Relaxed point defects in ReTe2 (P-1)

Each is one defect in a periodic cell, named by the atoms that it adds and removes. Nearby atoms may have rearranged, and its site needn't be the most stable one. Unless it was free, the lattice is the bulk crystal's, which may come from another functional.

W in place of one Re atom (Re15Te32W, charge +1), loosely relaxed in r2SCAN+rVV10:
48
Lattice="1.7903 -7.8816 -7.273 -8.8251 -1.6169 -7.0138 8.7446 4.6643 -7.0186" pbc="T T T"
Te 0.985 -5.915 -16.349
Te -2.582 -5.773 -15.853
Te 0.761 0.624 -15.896
Te -0.81 -2.757 -15.677
Te 6.185 -2.791 -15.748
Te 2.534 -2.555 -15.482
Re -0.396 -5.102 -14.279
Re 2.428 -5.07 -14.263
W -3.23 -7.803 -14.235
Re 4.608 -1.319 -14.168
Re 2.881 1.123 -14.16
Re -2.429 -1.356 -14.076
Re 0.57 -1.139 -14.053
Te -2.524 -3.897 -12.888
Te 4.497 -3.845 -12.937
Te 7.815 -3.635 -12.791
Te 0.847 2.431 -12.792
Te -0.934 -7.01 -12.626
Te 0.889 -3.595 -12.632
Te 2.662 -0.739 -12.373
Te -4.569 -6.841 -12.159
Te 6.071 -0.509 -12.105
Te -0.989 -0.476 -12.031
Te 2.723 -4.284 -9.275
Te -4.356 -4.297 -9.186
Te 6.181 1.903 -9.126
Te -0.938 -4.032 -8.987
Te -6.308 -1.186 -8.805
Te 2.557 2.219 -8.817
Te 0.746 -7.251 -8.599
Te 0.948 -1.159 -8.598
Te -2.788 -0.999 -8.366
Te 4.328 -1.011 -8.358
Re 2.813 -6.033 -7.272
Re 1.141 -3.633 -7.264
Re 4.169 -3.534 -7.194
Re -1.161 -5.842 -7.139
Re -2.875 -3.497 -7.145
Re 4.63 2.62 -7.11
Re 7.612 2.793 -7.086
Re -0.671 0.284 -7.029
Re 2.358 0.416 -6.963
Te -0.799 -2.225 -5.837
Te 2.56 -2.068 -5.627
Te 0.918 -5.457 -5.428
Te -4.412 -2.125 -5.418
Te 4.436 0.819 -5.25
Te 0.754 1.119 -4.973

W in place of one Re atom (Re31Te64W, charge -1), relaxed in r2SCAN+rVV10:
96
Lattice="6.9542 12.5458 0.2544 12.3137 -1.6045 -7.2119 -3.5576 -3.2256 -14.1596" pbc="T T T"
Te 9.524 1.019 -19.716
Te 13 7.295 -19.597
Te 7.923 -2.409 -19.5
Te 11.398 3.861 -19.378
Te 11.448 0.334 -16.28
Te 4.404 0.329 -16.212
Te 7.875 6.604 -16.08
Te 14.923 6.605 -16.148
Te 7.801 0.637 -15.972
Te 11.276 6.908 -15.839
Te 6.201 -2.79 -15.748
Te 9.56 -2.576 -15.573
Te 9.676 3.48 -15.623
Te 2.525 -2.579 -15.52
Te 5.987 3.691 -15.377
Te 13.037 3.699 -15.446
Re 9.89 1.027 -14.259
Re 4.617 -1.342 -14.163
Re 2.851 1.041 -14.2
Re 5.855 1.177 -14.156
Re 12.894 1.182 -14.226
Re -2.458 -1.35 -14.104
W 0.557 -1.181 -14.073
Re 7.622 -1.192 -14.134
Re 6.309 7.282 -14.063
Re 13.364 7.302 -14.128
Re 16.371 7.455 -14.097
Re 1.034 4.924 -13.975
Re 8.085 4.924 -14.033
Re 11.093 5.078 -14.005
Re 9.328 7.447 -14.032
Re 4.043 5.074 -13.934
Te 0.892 2.407 -12.764
Te 7.943 2.411 -12.812
Te 11.413 8.693 -12.693
Te 4.252 2.616 -12.566
Te 11.297 2.629 -12.642
Te 4.37 8.683 -12.629
Te 14.774 8.905 -12.514
Te 9.703 -0.795 -12.418
Te 7.722 8.888 -12.441
Te 2.656 -0.79 -12.343
Te 13.176 5.478 -12.29
Te 6.127 5.464 -12.222
Te 6.06 -0.5 -12.113
Te -1.019 -0.484 -12.037
Te 9.535 5.778 -11.984
Te 2.481 5.771 -11.92
Te 13.21 1.95 -9.197
Te 6.173 1.941 -9.129
Te 16.699 8.22 -9.072
Te 9.652 8.216 -9.005
Te 9.577 2.249 -8.89
Te 2.532 2.243 -8.825
Te 13.055 8.524 -8.766
Te 7.977 -1.176 -8.667
Te 6.008 8.516 -8.698
Te 0.935 -1.183 -8.606
Te 11.336 -0.963 -8.499
Te 4.411 5.087 -8.473
Te 11.458 5.096 -8.537
Te 4.292 -0.966 -8.427
Te 14.812 5.312 -8.373
Te 7.768 5.306 -8.3
Re 11.654 2.651 -7.171
Re 14.66 2.81 -7.159
Re 6.38 0.269 -7.079
Re 9.384 0.424 -7.054
Re 4.615 2.638 -7.106
Re 7.62 2.793 -7.079
Re 15.139 8.918 -7.051
Re -0.658 0.264 -7.019
Re 2.346 0.418 -6.987
Re 9.859 6.544 -6.955
Re 8.093 8.913 -6.984
Re 11.1 9.068 -6.953
Re 18.147 9.068 -7.021
Re 2.818 6.536 -6.887
Re 5.823 6.691 -6.859
Re 12.866 6.703 -6.927
Te 2.67 4.021 -5.667
Te 9.716 4.029 -5.733
Te 13.196 10.299 -5.607
Te 6.031 4.239 -5.491
Te 6.149 10.297 -5.542
Te 9.507 10.514 -5.366
Te 4.429 0.812 -5.267
Te 7.907 7.087 -5.144
Te 0.787 1.114 -4.966
Te 7.832 1.12 -5.03
Te 11.309 7.392 -4.905
Te 4.266 7.387 -4.836
Te 4.312 3.866 -1.783
Te 7.789 10.119 -1.614
Te 2.704 0.42 -1.542
Te 6.192 6.696 -1.396

One Te vacancy (Re16Te31), relaxed in r2SCAN+rVV10:
47
Lattice="1.7903 -7.8816 -7.273 -8.8251 -1.6169 -7.0138 8.7446 4.6643 -7.0186" pbc="T T T"
Te 0.93 -5.954 -16.345
Te -2.723 -5.691 -16.163
Te 0.758 0.628 -15.901
Te -0.884 -2.818 -15.703
Te 6.207 -2.787 -15.71
Te 2.508 -2.585 -15.488
Re -0.723 -5.283 -14.442
Re 2.337 -5.087 -14.269
Re -5.897 -7.621 -14.22
Re -2.912 -7.452 -14.233
Re 2.84 1.019 -14.181
Re -2.404 -1.337 -14.149
Re 4.601 -1.345 -14.137
Re 0.547 -1.207 -14.086
Te 4.434 -3.87 -12.932
Te 0.574 -3.695 -12.727
Te 7.825 -3.649 -12.744
Te 0.901 2.408 -12.747
Te -0.862 -7.01 -12.514
Te 2.615 -0.826 -12.356
Te -4.413 -6.691 -12.213
Te -1.002 -0.54 -12.053
Te 6.047 -0.48 -12.088
Te 2.696 -4.344 -9.257
Te -4.335 -4.348 -9.171
Te 6.167 1.971 -9.117
Te -0.941 -4.03 -8.921
Te 2.523 2.266 -8.791
Te 0.951 -1.181 -8.588
Te 0.813 -7.234 -8.537
Te -6.107 -1.202 -8.542
Te -2.74 -0.989 -8.364
Te 4.338 -0.969 -8.435
Re 4.229 -3.501 -7.305
Re 1.164 -3.635 -7.229
Re -1.128 -5.848 -7.079
Re -2.894 -3.484 -7.119
Re 4.612 2.631 -7.077
Re 7.63 2.789 -7.062
Re -0.671 0.259 -7.017
Re 2.363 0.416 -6.982
Te -0.785 -2.243 -5.798
Te 2.667 -2.056 -5.661
Te -4.494 -2.016 -5.559
Te 0.982 -5.461 -5.387
Te 4.484 0.723 -5.295
Te 0.784 1.107 -4.972

One Te vacancy (Re16Te31, charge +1, atomic moments summing to 0.9 μB), relaxed in r2SCAN+rVV10:
47
Lattice="1.7903 -7.8816 -7.273 -8.8251 -1.6169 -7.0138 8.7446 4.6643 -7.0186" pbc="T T T"
Te 0.971 -5.933 -16.368
Te -2.709 -5.629 -16.082
Te 0.741 0.627 -15.913
Te -0.801 -2.769 -15.69
Te 2.588 -2.604 -15.478
Re -0.617 -5.245 -14.364
Re -5.958 -7.622 -14.267
Re -2.913 -7.458 -14.255
Re 2.393 -5.105 -14.292
Re 2.844 1.026 -14.229
Re 4.581 -1.355 -14.121
Re -2.406 -1.346 -14.118
Re 0.606 -1.175 -14.052
Te 4.499 -3.849 -13.033
Te -2.572 -3.871 -12.927
Te 7.83 -3.59 -12.764
Te 0.892 2.429 -12.777
Te 0.787 -3.653 -12.729
Te -0.836 -7.068 -12.525
Te 2.67 -0.743 -12.339
Te -4.466 -6.787 -12.234
Te 6.027 -0.468 -12.066
Te -0.973 -0.514 -12.043
Te 2.69 -4.324 -9.295
Te -4.3 -4.414 -9.186
Te 6.138 2.013 -9.11
Te -0.957 -4.087 -8.954
Te 2.648 2.353 -8.771
Te 0.687 -7.24 -8.554
Te -6.128 -1.183 -8.567
Te 0.949 -1.173 -8.625
Te -2.742 -0.986 -8.389
Te 4.315 -0.954 -8.43
Re 1.156 -3.616 -7.264
Re 4.158 -3.484 -7.246
Re -2.892 -3.5 -7.136
Re -0.656 0.271 -7.05
Re 7.621 2.794 -7.06
Re -1.083 -5.786 -7.008
Re 2.358 0.43 -7.022
Re 4.683 2.627 -7.001
Te -0.802 -2.234 -5.842
Te 2.565 -2.041 -5.653
Te -4.499 -2.032 -5.608
Te 0.996 -5.38 -5.358
Te 4.444 0.771 -5.292
Te 0.796 1.093 -4.988

One Te vacancy (Re16Te31, charge -4), relaxed in r2SCAN+rVV10:
47
Lattice="1.7903 -7.8816 -7.273 -8.8251 -1.6169 -7.0138 8.7446 4.6643 -7.0186" pbc="T T T"
Te 0.959 -5.945 -16.358
Te -2.703 -5.633 -16.059
Te 0.75 0.625 -15.91
Te -0.802 -2.788 -15.708
Te 2.604 -2.594 -15.491
Re -5.94 -7.616 -14.263
Re -0.612 -5.252 -14.343
Re 2.383 -5.102 -14.293
Re -2.918 -7.465 -14.231
Re 2.813 1.062 -14.218
Re -2.406 -1.381 -14.104
Re 4.562 -1.342 -14.084
Re 0.578 -1.204 -14.069
Te 4.51 -3.856 -13.013
Te -2.559 -3.888 -12.893
Te 7.732 -3.601 -12.879
Te 0.864 2.439 -12.774
Te 0.795 -3.655 -12.716
Te -0.831 -7.09 -12.486
Te 2.653 -0.755 -12.353
Te -4.47 -6.795 -12.212
Te -0.982 -0.499 -12.055
Te 6.035 -0.485 -12.073
Te 2.71 -4.322 -9.291
Te -4.307 -4.445 -9.169
Te 6.152 1.992 -9.115
Te -0.96 -4.094 -8.962
Te 2.636 2.33 -8.769
Te -6.112 -1.191 -8.56
Te 0.946 -1.166 -8.617
Te 0.685 -7.227 -8.547
Te -2.746 -0.987 -8.369
Te 4.291 -0.954 -8.422
Re 1.176 -3.594 -7.272
Re 4.165 -3.478 -7.225
Re -2.911 -3.482 -7.119
Re 7.618 2.79 -7.079
Re -1.11 -5.788 -7.034
Re -0.657 0.266 -7.027
Re 2.34 0.403 -6.953
Re 4.649 2.519 -7.037
Te -0.805 -2.24 -5.802
Te -4.488 -2.017 -5.551
Te 2.557 -2.043 -5.623
Te 0.939 -5.399 -5.423
Te 4.442 0.724 -5.252
Te 0.77 1.138 -4.948

One Te vacancy (Re16Te31), relaxed in HSE06:
47
Lattice="1.7903 -7.8816 -7.273 -8.8251 -1.6169 -7.0138 8.7446 4.6643 -7.0186" pbc="T T T"
Te 0.934 -5.966 -16.314
Te -2.725 -5.693 -16.134
Te 0.754 0.637 -15.871
Te -0.882 -2.816 -15.677
Te 6.208 -2.79 -15.679
Te 2.506 -2.58 -15.46
Re -0.716 -5.282 -14.441
Re 2.342 -5.085 -14.276
Re -5.896 -7.631 -14.217
Re -2.916 -7.452 -14.234
Re 2.837 1.018 -14.176
Re 4.602 -1.352 -14.131
Re -2.405 -1.337 -14.146
Re 0.545 -1.201 -14.087
Te 4.44 -3.876 -12.959
Te 0.589 -3.688 -12.761
Te 7.823 -3.643 -12.773
Te 0.901 2.405 -12.769
Te -0.856 -7.018 -12.549
Te 2.618 -0.829 -12.383
Te -4.424 -6.691 -12.244
Te -1.006 -0.517 -12.084
Te 6.044 -0.474 -12.117
Te 2.701 -4.359 -9.222
Te -4.334 -4.358 -9.132
Te 6.172 1.965 -9.084
Te -0.945 -4.027 -8.888
Te 2.523 2.269 -8.766
Te 0.953 -1.19 -8.559
Te 0.809 -7.229 -8.51
Te -6.104 -1.208 -8.511
Te 4.337 -0.963 -8.416
Te -2.746 -0.986 -8.337
Re 4.223 -3.496 -7.304
Re 1.165 -3.64 -7.226
Re -1.13 -5.848 -7.078
Re -2.896 -3.479 -7.117
Re 4.614 2.633 -7.078
Re 7.629 2.796 -7.064
Re -0.669 0.252 -7.018
Re 2.363 0.417 -6.989
Te -0.783 -2.249 -5.823
Te 2.659 -2.049 -5.693
Te -4.5 -2.01 -5.588
Te 0.984 -5.466 -5.415
Te 4.48 0.734 -5.326
Te 0.782 1.114 -5.007

One Te vacancy (Re16Te31, charge -1, atomic moments summing to 0.9 μB), relaxed in HSE06:
47
Lattice="1.7903 -7.8816 -7.273 -8.8251 -1.6169 -7.0138 8.7446 4.6643 -7.0186" pbc="T T T"
Te 0.967 -5.993 -16.341
Te -2.735 -5.667 -16.083
Te 0.747 0.64 -15.879
Te 6.19 -2.786 -15.692
Te -0.918 -2.84 -15.624
Te 2.496 -2.586 -15.468
Re -0.661 -5.33 -14.442
Re 2.346 -5.096 -14.289
Re -5.925 -7.654 -14.235
Re -2.914 -7.473 -14.235
Re -2.394 -1.258 -14.155
Re 2.833 1.01 -14.186
Re 4.589 -1.354 -14.137
Re 0.544 -1.198 -14.094
Te 4.43 -3.877 -12.954
Te 0.595 -3.696 -12.772
Te 7.81 -3.631 -12.785
Te 0.903 2.401 -12.768
Te -0.844 -7.051 -12.551
Te 2.611 -0.828 -12.388
Te -4.439 -6.709 -12.255
Te -0.995 -0.497 -12.087
Te 6.034 -0.475 -12.125
Te 2.65 -4.397 -9.26
Te -4.346 -4.366 -9.143
Te 6.172 2.021 -9.122
Te -0.964 -4.03 -8.909
Te 2.528 2.259 -8.779
Te 0.968 -1.204 -8.574
Te 0.792 -7.227 -8.526
Te -6.114 -1.216 -8.519
Te 4.366 -0.984 -8.372
Te -2.748 -0.993 -8.347
Re 1.131 -3.659 -7.251
Re 4.145 -3.535 -7.316
Re -1.145 -5.844 -7.094
Re -2.91 -3.485 -7.129
Re 4.609 2.652 -7.1
Re 7.632 2.828 -7.077
Re -0.652 0.228 -7.036
Re 2.372 0.408 -6.997
Te -0.794 -2.264 -5.831
Te 2.64 -2.067 -5.699
Te -4.512 -2.023 -5.596
Te 0.966 -5.472 -5.43
Te 4.491 0.735 -5.342
Te 0.788 1.101 -5.023

One Te vacancy (Re16Te31, charge -2), relaxed in HSE06:
47
Lattice="1.7903 -7.8816 -7.273 -8.8251 -1.6169 -7.0138 8.7446 4.6643 -7.0186" pbc="T T T"
Te 0.94 -5.991 -16.305
Te -2.712 -5.698 -16.095
Te 0.754 0.642 -15.881
Te 6.193 -2.766 -15.692
Te -0.976 -2.854 -15.565
Te 2.476 -2.584 -15.459
Re -0.709 -5.364 -14.421
Re 2.327 -5.094 -14.268
Re -5.899 -7.643 -14.215
Re -2.914 -7.499 -14.226
Re 2.847 1.014 -14.18
Re 4.585 -1.347 -14.134
Re 0.522 -1.198 -14.095
Te 4.413 -3.864 -12.945
Te 0.552 -3.707 -12.767
Te 7.803 -3.623 -12.784
Te 0.916 2.409 -12.761
Te -0.852 -7.065 -12.525
Te 2.597 -0.843 -12.39
Te -4.417 -6.709 -12.232
Te -1.008 -0.484 -12.101
Te 6.032 -0.488 -12.119
Te 2.707 -4.372 -9.226
Te -4.331 -4.353 -9.14
Te 6.183 2.069 -9.136
Te -0.933 -4.01 -8.893
Te 2.502 2.27 -8.772
Te 0.983 -1.194 -8.557
Te 0.808 -7.196 -8.523
Te -6.107 -1.224 -8.51
Te 4.388 -0.97 -8.378
Te -2.741 -1.002 -8.333
Re 4.231 -3.538 -7.304
Re 1.173 -3.651 -7.233
Re 6.432 0.427 -7.171
Re -1.137 -5.83 -7.089
Re -2.895 -3.486 -7.116
Re 4.592 2.688 -7.123
Re 7.649 2.871 -7.084
Re -0.653 0.218 -7.011
Re 2.386 0.415 -6.986
Te -0.772 -2.269 -5.814
Te 2.696 -2.061 -5.696
Te -4.505 -2.037 -5.578
Te 0.978 -5.473 -5.421
Te 4.53 0.738 -5.355
Te 0.799 1.102 -5.01

One interstitial Re atom (Re17Te32, atomic moments summing to 0.8 μB), loosely relaxed in r2SCAN+rVV10:
49
Lattice="1.7903 -7.8816 -7.273 -8.8251 -1.6169 -7.0138 8.7446 4.6643 -7.0186" pbc="T T T"
Te 1.082 -6.027 -16.381
Te -0.89 -2.408 -16.153
Te -2.767 -5.697 -16.078
Te 6.179 -2.753 -15.73
Te 2.444 -2.621 -15.438
Re -0.683 -5.793 -14.514
Re 0.519 -1.027 -14.352
Re 2.813 1.064 -14.29
Re -5.919 -7.62 -14.2
Re 2.319 -5.115 -14.164
Re 4.548 -1.354 -14.165
Re -2.912 -7.492 -14.115
Re -4.633 -5.107 -14.143
Re -0.528 -3.628 -13.899
Te 4.448 -3.848 -12.921
Te 7.819 -3.634 -12.751
Te 0.873 2.408 -12.8
Te -2.757 -3.68 -12.674
Te 2.488 -0.792 -12.479
Te -0.803 -7.231 -12.37
Te -0.919 -0.512 -12.204
Te -4.483 -6.813 -12.115
Te 5.949 -0.498 -12.114
Te 1.11 -3.864 -11.969
Te -4.347 -4.373 -9.219
Te 2.774 -4.318 -9.185
Te 6.065 2.072 -9.19
Te -8.001 -3.799 -9.019
Te -0.954 -4.007 -8.925
Te 2.485 2.284 -8.744
Te 0.989 -1.221 -8.599
Te 0.79 -7.159 -8.548
Te -6.087 -1.131 -8.542
Te 4.313 -1.001 -8.447
Te -2.739 -0.995 -8.327
Re 1.151 -3.659 -7.218
Re 6.432 0.313 -7.224
Re 7.583 2.873 -7.157
Re -1.162 -5.836 -7.086
Re -2.929 -3.5 -7.135
Re 4.597 2.675 -7.105
Re -0.588 0.154 -6.974
Re 2.392 0.391 -6.972
Te -0.817 -2.321 -5.777
Te -4.556 -2.085 -5.551
Te 2.54 -2.062 -5.604
Te 0.947 -5.487 -5.387
Te 4.482 0.853 -5.292
Te 0.859 1.014 -4.934

One interstitial Re atom (Re17Te32, charge +3), relaxed in HSE06:
49
Lattice="1.7903 -7.8816 -7.273 -8.8251 -1.6169 -7.0138 8.7446 4.6643 -7.0186" pbc="T T T"
Te 1.105 -5.992 -16.382
Te -2.877 -5.741 -16.136
Te -0.826 -2.357 -16.042
Te 0.752 0.719 -15.899
Te 6.201 -2.774 -15.693
Te 2.534 -2.575 -15.418
Re -0.779 -5.922 -14.609
Re 2.829 1.027 -14.251
Re -5.939 -7.638 -14.241
Re -2.943 -7.509 -14.16
Re 2.325 -5.053 -14.21
Re -2.392 -1.353 -14.151
Re 4.61 -1.327 -14.147
Re 0.588 -1.143 -14.123
Re -0.694 -3.788 -13.956
Te 4.483 -3.844 -12.98
Te 7.831 -3.628 -12.794
Te 0.884 2.41 -12.826
Te -2.87 -3.712 -12.697
Te -0.824 -7.303 -12.443
Te 2.705 -0.658 -12.361
Te 1.144 -3.425 -12.343
Te -4.513 -6.827 -12.188
Te -0.97 -0.484 -12.115
Te 6.044 -0.456 -12.133
Te -4.321 -4.364 -9.175
Te 2.692 -4.338 -9.217
Te 6.109 2.012 -9.106
Te -0.945 -4.021 -8.911
Te 2.51 2.271 -8.726
Te 0.788 -7.219 -8.516
Te -6.114 -1.166 -8.529
Te 0.996 -1.217 -8.539
Te 4.297 -0.986 -8.377
Te -2.734 -0.988 -8.345
Re 1.147 -3.662 -7.222
Re 4.129 -3.51 -7.177
Re -1.141 -5.839 -7.098
Re -2.907 -3.472 -7.139
Re 4.608 2.644 -7.086
Re 7.611 2.805 -7.098
Re -0.589 0.195 -6.998
Re 2.367 0.429 -6.938
Te -0.799 -2.29 -5.833
Te -4.539 -2.059 -5.59
Te 2.511 -2.046 -5.634
Te 0.958 -5.489 -5.423
Te 4.44 0.853 -5.268
Te 0.776 1.108 -4.954

One interstitial Re atom (Re17Te32, charge +1), relaxed in HSE06:
49
Lattice="1.7903 -7.8816 -7.273 -8.8251 -1.6169 -7.0138 8.7446 4.6643 -7.0186" pbc="T T T"
Te -3.061 -5.972 -16.351
Te 1.016 -6.117 -16.284
Te -0.79 -2.325 -16.04
Te 0.781 0.688 -15.836
Te 6.19 -2.81 -15.686
Te 2.528 -2.622 -15.46
Re -2.092 -4.16 -14.852
Re 2.434 -5.142 -14.287
Re -5.919 -7.664 -14.203
Re -2.91 -7.484 -14.196
Re -0.387 -5.464 -14.232
Re -2.446 -1.405 -14.133
Re 4.595 -1.375 -14.137
Re 0.582 -1.187 -14.074
Re 2.829 0.992 -14.142
Te 4.454 -3.874 -12.95
Te 0.757 -3.678 -12.751
Te 7.815 -3.671 -12.764
Te 0.886 2.379 -12.736
Te -2.962 -3.646 -12.543
Te -0.789 -7.192 -12.413
Te 2.648 -0.853 -12.352
Te -4.453 -6.781 -12.21
Te -1.008 -0.537 -12.101
Te 6.019 -0.52 -12.111
Te 2.603 -4.415 -9.219
Te -4.367 -4.367 -9.116
Te 6.131 1.996 -9.082
Te -0.981 -4.056 -8.877
Te 2.549 2.189 -8.796
Te 0.946 -1.273 -8.573
Te 0.8 -7.258 -8.491
Te -6.103 -1.239 -8.463
Te 4.263 -0.997 -8.466
Te -2.72 -1.009 -8.277
Re 1.115 -3.711 -7.211
Re 4.14 -3.513 -7.228
Re -1.145 -5.888 -7.072
Re -2.912 -3.516 -7.097
Re 4.605 2.626 -7.088
Re 7.619 2.774 -7.067
Re 2.376 0.361 -6.977
Re -0.566 0.105 -6.941
Te -0.8 -2.347 -5.762
Te 2.49 -2.085 -5.669
Te -4.501 -2.028 -5.57
Te 0.964 -5.54 -5.401
Te 4.386 0.859 -5.266
Te 0.839 1.095 -4.971

One interstitial Re atom (Re17Te32, atomic moments summing to 0.8 μB), relaxed in HSE06:
49
Lattice="1.7903 -7.8816 -7.273 -8.8251 -1.6169 -7.0138 8.7446 4.6643 -7.0186" pbc="T T T"
Te 1.099 -6.056 -16.334
Te -0.87 -2.37 -16.137
Te -2.788 -5.719 -16.041
Te 6.178 -2.756 -15.7
Te 2.443 -2.62 -15.401
Re -0.686 -5.795 -14.516
Re 0.522 -1.014 -14.345
Re 2.816 1.065 -14.291
Re -5.924 -7.625 -14.198
Re 2.331 -5.116 -14.163
Re 4.551 -1.355 -14.158
Re -2.914 -7.495 -14.106
Re -0.523 -3.644 -13.922
Te 4.454 -3.849 -12.947
Te 7.814 -3.624 -12.792
Te 0.871 2.404 -12.826
Te -2.764 -3.668 -12.723
Te 2.493 -0.789 -12.506
Te -0.792 -7.251 -12.408
Te -0.927 -0.494 -12.237
Te -4.497 -6.802 -12.146
Te 5.954 -0.486 -12.137
Te 1.112 -3.881 -11.992
Te -4.333 -4.381 -9.186
Te 2.765 -4.328 -9.161
Te 6.074 2.071 -9.168
Te -8.006 -3.789 -8.987
Te -0.955 -4.002 -8.894
Te 2.484 2.29 -8.717
Te 0.99 -1.234 -8.562
Te 0.783 -7.152 -8.523
Te -6.089 -1.132 -8.511
Te 4.309 -1.001 -8.422
Te -2.746 -0.99 -8.289
Re 1.152 -3.665 -7.212
Re 6.434 0.315 -7.229
Re 7.581 2.88 -7.163
Re -1.166 -5.831 -7.086
Re -2.927 -3.494 -7.132
Re 4.178 -3.486 -7.133
Re 4.599 2.674 -7.111
Re -0.588 0.143 -6.967
Re 2.395 0.393 -6.976
Te -0.809 -2.33 -5.799
Te -4.559 -2.083 -5.575
Te 2.534 -2.054 -5.633
Te 0.944 -5.493 -5.413
Te 4.485 0.85 -5.33
Te 0.859 1.02 -4.962

One interstitial Re atom (Re17Te32, charge -1), relaxed in HSE06:
49
Lattice="1.7903 -7.8816 -7.273 -8.8251 -1.6169 -7.0138 8.7446 4.6643 -7.0186" pbc="T T T"
Te 1.112 -6.073 -16.328
Te -0.911 -2.368 -16.147
Te -2.773 -5.718 -16.038
Te 6.175 -2.763 -15.688
Te 2.422 -2.626 -15.428
Re -0.67 -5.787 -14.515
Re 0.504 -0.991 -14.38
Re 2.807 1.072 -14.311
Re -5.924 -7.628 -14.182
Re 4.534 -1.362 -14.164
Re -2.92 -7.501 -14.107
Re -4.634 -5.1 -14.15
Re 2.332 -5.118 -14.15
Re -0.424 -3.628 -13.946
Te 4.447 -3.849 -12.932
Te -2.69 -3.701 -12.757
Te 7.817 -3.623 -12.778
Te 0.871 2.394 -12.821
Te 2.459 -0.802 -12.534
Te -0.807 -7.232 -12.401
Te -0.93 -0.502 -12.252
Te -4.49 -6.794 -12.142
Te 5.929 -0.488 -12.141
Te 1.177 -3.823 -11.971
Te -4.335 -4.385 -9.194
Te 6.056 2.071 -9.163
Te 2.771 -4.346 -9.149
Te -8.019 -3.761 -9.018
Te -0.954 -4.007 -8.89
Te 2.481 2.296 -8.695
Te 0.987 -1.237 -8.557
Te 0.779 -7.144 -8.52
Te -6.097 -1.128 -8.512
Te 4.306 -0.996 -8.42
Te -2.748 -0.99 -8.282
Re 1.151 -3.67 -7.209
Re 6.419 0.321 -7.226
Re 7.571 2.889 -7.17
Re -1.172 -5.83 -7.077
Re -2.933 -3.498 -7.134
Re 4.597 2.675 -7.092
Re -0.59 0.136 -6.957
Re 2.39 0.384 -6.97
Te -0.814 -2.338 -5.793
Te -4.574 -2.089 -5.58
Te 2.546 -2.06 -5.63
Te 0.938 -5.493 -5.404
Te 4.488 0.829 -5.324
Te 0.857 1.017 -4.953

One interstitial Re atom (Re17Te32, charge +2, atomic moments summing to 0.8 μB), relaxed in HSE06:
49
Lattice="1.7903 -7.8816 -7.273 -8.8251 -1.6169 -7.0138 8.7446 4.6643 -7.0186" pbc="T T T"
Te 1.104 -6.031 -16.386
Te -2.893 -5.759 -16.139
Te -0.826 -2.338 -16.064
Te 0.754 0.732 -15.894
Te 6.2 -2.772 -15.693
Te 2.532 -2.561 -15.446
Re -0.786 -5.942 -14.629
Re -5.938 -7.644 -14.222
Re -2.951 -7.515 -14.156
Re 2.329 -5.041 -14.234
Re -2.392 -1.352 -14.156
Re 2.83 1.03 -14.239
Re 4.608 -1.33 -14.143
Re 0.585 -1.138 -14.122
Re -0.66 -3.808 -14.015
Te 4.471 -3.842 -12.966
Te 7.827 -3.627 -12.784
Te 0.887 2.405 -12.799
Te -2.827 -3.721 -12.719
Te -0.831 -7.28 -12.43
Te 2.699 -0.672 -12.361
Te 1.137 -3.415 -12.347
Te -4.508 -6.809 -12.182
Te -0.977 -0.484 -12.119
Te 6.043 -0.459 -12.127
Te -4.319 -4.359 -9.165
Te 2.685 -4.352 -9.2
Te 6.103 2.019 -9.103
Te -0.946 -4.014 -8.896
Te 2.512 2.279 -8.731
Te 0.789 -7.217 -8.518
Te -6.122 -1.175 -8.527
Te 0.994 -1.222 -8.545
Te 4.299 -0.983 -8.39
Te -2.741 -0.991 -8.339
Re 1.145 -3.662 -7.209
Re 4.133 -3.505 -7.178
Re -1.141 -5.841 -7.092
Re -2.907 -3.472 -7.126
Re 4.604 2.652 -7.084
Re 7.609 2.811 -7.096
Re -0.592 0.184 -6.991
Re 2.371 0.429 -6.949
Te -0.798 -2.292 -5.81
Te -4.539 -2.054 -5.58
Te 2.521 -2.042 -5.633
Te 0.956 -5.496 -5.414
Te 4.442 0.847 -5.28
Te 0.781 1.128 -4.971

One Re vacancy (Re15Te32, charge +3), loosely relaxed in r2SCAN+rVV10:
47
Lattice="1.7903 -7.8816 -7.273 -8.8251 -1.6169 -7.0138 8.7446 4.6643 -7.0186" pbc="T T T"
Te 0.924 -5.912 -16.333
Te 0.774 0.644 -15.92
Te -2.631 -5.746 -15.837
Te -0.831 -2.765 -15.672
Te 6.207 -2.767 -15.716
Te 2.531 -2.576 -15.452
Re -0.526 -5.201 -14.263
Re 2.386 -5.099 -14.266
Re 4.596 -1.323 -14.156
Re 2.868 1.054 -14.166
Re -2.446 -1.342 -14.106
Re 0.569 -1.148 -14.061
Te 4.473 -3.862 -12.964
Te -2.601 -3.897 -12.921
Te 7.832 -3.635 -12.79
Te 0.852 2.438 -12.811
Te 0.827 -3.605 -12.676
Te -0.863 -6.99 -12.478
Te -4.304 -6.964 -12.45
Te 2.643 -0.779 -12.339
Te 6.061 -0.543 -12.1
Te -1.007 -0.502 -12.044
Te 2.68 -4.296 -9.324
Te -4.368 -4.327 -9.201
Te 6.173 1.932 -9.146
Te -0.972 -4.02 -8.993
Te 2.538 2.239 -8.826
Te 0.773 -7.292 -8.612
Te 0.911 -1.148 -8.597
Te -6.053 -1.155 -8.472
Te -2.79 -1.048 -8.428
Te 4.304 -0.978 -8.381
Re 2.784 -6.037 -7.328
Re 1.11 -3.626 -7.288
Re 4.115 -3.55 -7.233
Re -1.098 -5.813 -7.105
Re -2.913 -3.506 -7.134
Re 4.628 2.636 -7.115
Re 7.622 2.786 -7.091
Re -0.771 0.277 -7.018
Re 2.335 0.426 -6.983
Te -0.832 -2.24 -5.848
Te 2.535 -2.067 -5.663
Te -4.439 -2.178 -5.46
Te 0.993 -5.401 -5.386
Te 4.424 0.824 -5.266
Te 0.758 1.083 -4.972
